Relaxed surfaces of B3TiNbHg (P-3m1)

Miller indices refer to the conventional cell with roughly a = 3.1 Å, c = 17.0 Å. A slab's termination, or an adsorbate's site, needn't be the most stable one. Unless it was free, the lattice is the bulk crystal's, which may come from another functional.

A (0001) slab (6 B, 2 Hg, 2 Nb and 2 Ti atoms), relaxed in r2SCAN:
12
Lattice="3.0762 0 0 -1.5381 2.6641 0 0 0 29.1614" pbc="T T F"
Hg 1.538 0.888 7.392
Nb 0 0 9.805
B 1.538 0.888 11.384
B 0 1.776 11.389
Ti 0 0 12.973
B 1.538 0.888 14.579
B 0 1.776 14.583
Ti 0 0 16.188
B 1.538 0.888 17.772
B 0 1.776 17.777
Nb 0 0 19.356
Hg 0 1.776 21.769

A (11-20) slab (42 B, 14 Hg, 14 Nb and 14 Ti atoms), relaxed in r2SCAN:
84
Lattice="5.3281 0 0 0 16.9893 0 0 0 24.0086" pbc="T T F"
Hg 1.713 7.02 7.076
Hg 3.615 9.969 7.076
B 1.791 3.182 7.425
B 3.563 3.19 7.418
Nb 0.025 4.597 7.403
Nb 5.303 12.392 7.403
B 1.766 13.799 7.418
B 3.537 13.808 7.425
B 1.805 0.004 7.498
Ti 0 1.543 7.469
Ti 0 15.446 7.469
B 3.523 16.985 7.498
Hg 4.396 7.238 8.56
Hg 0.932 9.751 8.56
Nb 2.674 4.759 8.848
Nb 2.654 12.23 8.848
Ti 2.67 1.611 8.929
B 0.895 3.138 8.942
B 4.449 3.151 8.943
B 0.88 13.838 8.943
B 4.433 13.852 8.942
Ti 2.658 15.378 8.929
B 0.883 -0.001 8.973
B 4.445 0.001 8.973
Nb 0.017 4.804 10.407
Hg 1.777 7.249 10.362
Hg 3.551 9.74 10.362
Nb 5.311 12.186 10.407
B 1.776 0.002 10.494
B 3.553 -0.002 10.494
Ti 0.004 1.625 10.494
B 1.784 3.229 10.469
B 3.561 3.224 10.467
B 1.767 13.766 10.467
B 3.544 13.76 10.469
Ti 5.325 15.364 10.494
B 4.437 0.002 12.004
Ti 2.665 1.643 12.004
B 0.892 3.241 12.004
B 4.449 3.244 12.004
Nb 2.686 4.846 12.004
Hg 4.479 7.212 12.004
Hg 0.849 9.777 12.004
Nb 2.642 12.143 12.004
B 0.879 13.746 12.004
B 4.436 13.748 12.004
Ti 2.663 15.346 12.004
B 0.891 16.987 12.004
B 1.776 0.002 13.515
B 3.553 -0.002 13.515
Ti 0.004 1.625 13.515
B 1.784 3.229 13.54
B 3.561 3.224 13.542
B 1.767 13.766 13.542
B 3.544 13.76 13.54
Ti 5.325 15.364 13.515
Nb 0.017 4.804 13.601
Hg 1.777 7.249 13.647
Hg 3.551 9.74 13.647
Nb 5.311 12.186 13.601
B 0.883 -0.001 15.035
B 4.445 0.001 15.035
Ti 2.67 1.611 15.08
B 0.895 3.138 15.067
B 4.449 3.151 15.065
B 0.88 13.838 15.065
B 4.433 13.852 15.067
Ti 2.658 15.378 15.08
Nb 2.674 4.759 15.16
Nb 2.654 12.23 15.16
Hg 4.396 7.238 15.448
Hg 0.932 9.751 15.448
B 1.805 0.004 16.511
Ti 0 1.543 16.539
Ti 0 15.446 16.539
B 3.523 16.985 16.511
B 1.791 3.182 16.584
B 3.563 3.19 16.591
Nb 0.025 4.597 16.606
Nb 5.303 12.392 16.606
B 1.766 13.799 16.591
B 3.537 13.808 16.584
Hg 1.713 7.02 16.932
Hg 3.615 9.969 16.932

A (11-25) slab (48 B, 16 Hg, 16 Nb and 16 Ti atoms), relaxed in r2SCAN:
96
Lattice="5.3281 0 0 2.6641 18.6489 0 0 0 26.0625" pbc="T T F"
Ti 5.33 1.435 7.648
Hg 3.817 10.416 7.583
Nb 2.716 13.221 7.65
B 1.777 2.83 8.141
B 3.557 2.83 8.132
Hg 4.966 7.345 8.093
B 4.45 14.529 8.213
B 6.222 14.508 8.208
B 3.493 18.131 8.324
B 7.166 18.131 8.324
Hg 2.305 6.247 8.635
Nb 5.321 4.248 8.703
Ti 2.665 0.829 8.885
Hg 6.416 9.719 8.897
Nb 5.342 12.521 8.911
Ti 2.669 15.994 8.915
B 4.441 17.404 9.546
B 6.218 17.402 9.544
B 0.888 2.268 9.551
B 4.441 2.269 9.554
B 3.565 13.933 9.628
B 7.111 13.935 9.617
Nb 2.676 3.738 10.054
Nb 2.669 11.807 10.245
Ti 5.335 15.322 10.243
Ti 5.327 0.239 10.369
Hg 3.577 8.955 10.553
B 1.777 1.688 10.95
B 3.548 1.683 10.948
Hg 4.539 6.041 10.968
B 4.449 13.216 10.966
B 6.23 13.217 10.972
B 3.552 16.78 10.974
B 7.105 16.781 10.973
Nb 5.332 3.16 11.57
Nb 5.341 11.1 11.624
Ti 2.67 14.65 11.663
Ti 5.325 18.245 11.661
Hg 6.218 8.26 11.988
B 3.559 12.524 12.342
B 7.115 12.532 12.339
B 4.44 16.122 12.339
B 6.217 16.121 12.34
B 0.884 1.069 12.354
B 4.437 1.07 12.355
Hg 1.823 5.383 12.433
Nb 2.672 2.539 12.993
Ti 5.332 13.988 13.012
Nb 2.656 10.402 13.069
Ti 2.66 17.601 13.05
Hg 3.505 7.557 13.629
B 1.769 0.417 13.721
B 3.541 0.408 13.723
B 4.444 11.871 13.709
B 6.22 11.871 13.708
B 3.552 15.467 13.723
B 7.104 15.468 13.722
Hg 4.438 4.681 14.075
Nb 5.315 1.84 14.439
Ti 2.667 13.344 14.402
Ti 5.322 16.939 14.399
Nb 5.325 9.781 14.492
Hg 6.118 6.9 15.095
B 1.78 11.257 15.115
B 3.552 11.252 15.113
B 4.44 14.809 15.089
B 6.215 14.808 15.09
B 3.543 18.374 15.096
B 7.091 18.372 15.091
Hg 1.751 3.985 15.509
Ti 5.33 12.701 15.693
Nb 2.659 1.133 15.817
Ti 2.657 16.267 15.82
Nb 2.652 9.203 16.009
B 4.427 17.657 16.435
B 6.209 17.654 16.446
B 4.441 10.672 16.512
B 6.215 10.672 16.509
B 3.551 14.186 16.516
B 7.102 14.187 16.518
Ti 5.324 15.595 17.148
Nb 5.315 0.419 17.152
Hg 4.24 3.222 17.165
Ti 2.663 12.111 17.178
Hg 3.023 6.694 17.428
Nb 5.335 8.692 17.359
B 4.499 13.458 17.739
B 6.155 13.459 17.739
B 3.542 17.06 17.85
B 1.771 10.11 17.93
B 3.551 10.11 17.921
B 7.098 17.081 17.855
Hg 5.69 5.595 17.969
Ti 5.326 11.506 18.414
Nb 5.276 18.368 18.412
Hg 1.512 2.524 18.479

A (11-21) slab (42 B, 14 Hg, 14 Nb and 14 Ti atoms), relaxed in r2SCAN with the first 34 atoms held:
84
Lattice="5.3281 0 0 2.6641 17.0588 0 0 0 25.2677" pbc="T T F"
Nb 2.664 11.742 10.671
B 4.44 13.331 10.815
B 6.216 13.32 10.814
Ti 2.664 14.9 10.957
B 4.44 16.508 11.102
B 6.216 16.5 11.102
Ti 5.328 1.049 11.247
B 1.776 2.629 11.39
B 3.552 2.619 11.389
Nb 5.328 4.207 11.533
Hg 1.776 6.607 11.75
Hg 3.552 9.204 11.985
Nb 5.328 11.604 12.203
B 3.552 13.182 12.346
B 7.104 13.192 12.347
Ti 5.328 14.761 12.489
B 3.552 16.362 12.633
B 7.104 16.369 12.634
Ti 2.664 0.911 12.779
B 0.888 2.48 12.921
B 4.44 2.491 12.922
Nb 2.664 4.068 13.065
Hg 4.44 6.468 13.282
Hg 6.216 9.065 13.517
Nb 2.664 11.465 13.735
B 6.216 13.043 13.877
B 4.44 13.053 13.878
Ti 2.664 14.623 14.02
B 4.44 16.231 14.166
B 6.216 16.223 14.165
Ti 5.328 0.772 14.311
B 3.552 2.341 14.453
B 1.776 2.352 14.454
Nb 5.328 3.93 14.597
Hg 6.404 9.677 7.293
Nb 2.664 12.162 7.661
B 4.44 13.571 7.78
B 6.215 13.577 7.783
Ti 2.669 15.22 7.961
B 4.471 16.773 8.121
B 6.19 16.768 8.12
Ti 5.33 1.26 8.241
Hg 1.733 6.762 8.189
B 1.789 2.899 8.357
B 3.562 2.92 8.354
Nb 5.362 4.311 8.479
Hg 3.689 9.451 8.662
Nb 5.34 11.907 9.093
B 3.554 13.497 9.301
B 7.109 13.509 9.299
Ti 5.329 15.038 9.4
B 3.549 16.639 9.588
B 7.111 16.639 9.588
Ti 2.669 1.187 9.698
B 0.891 2.706 9.865
B 4.445 2.72 9.867
Nb 2.666 4.327 9.937
Hg 4.401 6.8 9.857
Hg 6.261 9.294 10.42
Hg 1.732 6.378 14.848
Nb 5.326 11.345 15.33
Hg 3.592 8.872 15.41
B 3.547 12.952 15.401
B 7.101 12.966 15.403
Ti 5.323 14.485 15.57
B 3.546 16.092 15.68
B 7.107 16.092 15.68
Ti 2.663 0.634 15.867
B 0.883 2.163 15.969
B 4.439 2.175 15.966
Nb 2.652 3.765 16.174
Hg 4.303 6.221 16.606
Nb 2.63 11.361 16.788
B 4.43 12.752 16.914
B 6.203 12.773 16.911
Ti 2.662 14.412 17.027
Hg 6.259 8.91 17.079
B 4.466 15.963 17.148
B 6.185 15.958 17.147
Ti 5.323 0.452 17.307
B 1.777 2.095 17.485
B 3.552 2.101 17.488
Nb 5.328 3.51 17.606
Hg 1.588 5.995 17.975

A (11-22) slab (42 B, 14 Hg, 14 Nb and 14 Ti atoms), relaxed in r2SCAN with the first 34 atoms held:
84
Lattice="5.3281 0 0 0 17.2656 0 0 0 26.4232" pbc="T T F"
B 0.888 12.75 11.129
B 4.44 12.76 11.13
Ti 2.664 14.31 11.411
Hg 1.776 5.979 11.466
B 0.888 15.892 11.697
B 4.44 15.899 11.699
Hg 3.552 8.546 11.93
Ti 2.664 0.215 11.985
B 0.888 1.765 12.266
B 4.44 1.776 12.268
Nb 0 10.917 12.36
Nb 2.664 3.334 12.55
B 1.776 12.486 12.644
B 3.552 12.476 12.642
Ti 0 14.036 12.925
Hg 4.44 5.705 12.979
B 1.776 15.625 13.212
B 3.552 15.618 13.211
Hg 0.888 8.272 13.444
Ti 0 17.206 13.499
B 1.776 1.502 13.781
B 3.552 1.491 13.779
Nb 2.664 10.643 13.873
Nb 0 3.06 14.063
B 0.888 12.202 14.155
B 4.44 12.212 14.157
Ti 2.664 13.762 14.438
Hg 1.776 5.431 14.493
B 0.888 15.344 14.724
B 4.44 15.351 14.726
Hg 3.552 7.998 14.957
Ti 2.664 16.932 15.012
B 0.888 1.217 15.293
B 4.44 1.227 15.295
Hg 1.047 9.651 7.129
Nb 2.689 11.899 7.88
B 0.89 13.279 8.133
B 4.447 13.286 8.13
Ti 2.673 14.911 8.458
Hg 3.711 9.066 8.697
B 0.863 16.429 8.753
B 4.472 16.437 8.755
Ti 2.663 0.704 9.011
B 0.899 2.35 9.275
B 4.451 2.32 9.27
Nb 0.01 11.506 9.301
Nb 2.714 3.731 9.543
Hg 4.394 6.221 9.48
B 1.782 13.085 9.633
B 3.557 13.076 9.639
Ti 0.005 14.595 9.875
B 1.783 16.171 10.204
B 3.549 16.171 10.204
Hg 0.976 8.755 10.312
Ti 0.005 0.495 10.451
B 1.78 2.01 10.761
B 3.554 1.989 10.757
Nb 2.659 11.205 10.813
Nb 5.32 3.605 10.972
Nb 0.008 10.372 15.451
Nb 2.67 2.773 15.61
B 1.774 11.988 15.666
B 3.548 11.967 15.662
Ti 5.324 13.482 15.972
Hg 4.353 5.222 16.111
B 1.779 15.072 16.219
B 3.545 15.072 16.219
Ti 5.324 16.648 16.548
B 1.771 0.901 16.784
B 3.546 0.892 16.791
Hg 0.934 7.756 16.944
Nb 2.614 10.247 16.88
Nb 5.318 2.471 17.122
B 4.429 11.627 17.148
B 0.877 11.657 17.153
Ti 2.665 13.273 17.412
Hg 1.617 4.911 17.726
B 0.856 14.805 17.668
B 4.465 14.814 17.67
Ti 2.655 16.332 17.965
B 0.881 0.691 18.293
B 4.438 0.698 18.29
Nb 2.639 2.078 18.543
Hg 4.281 4.326 19.294
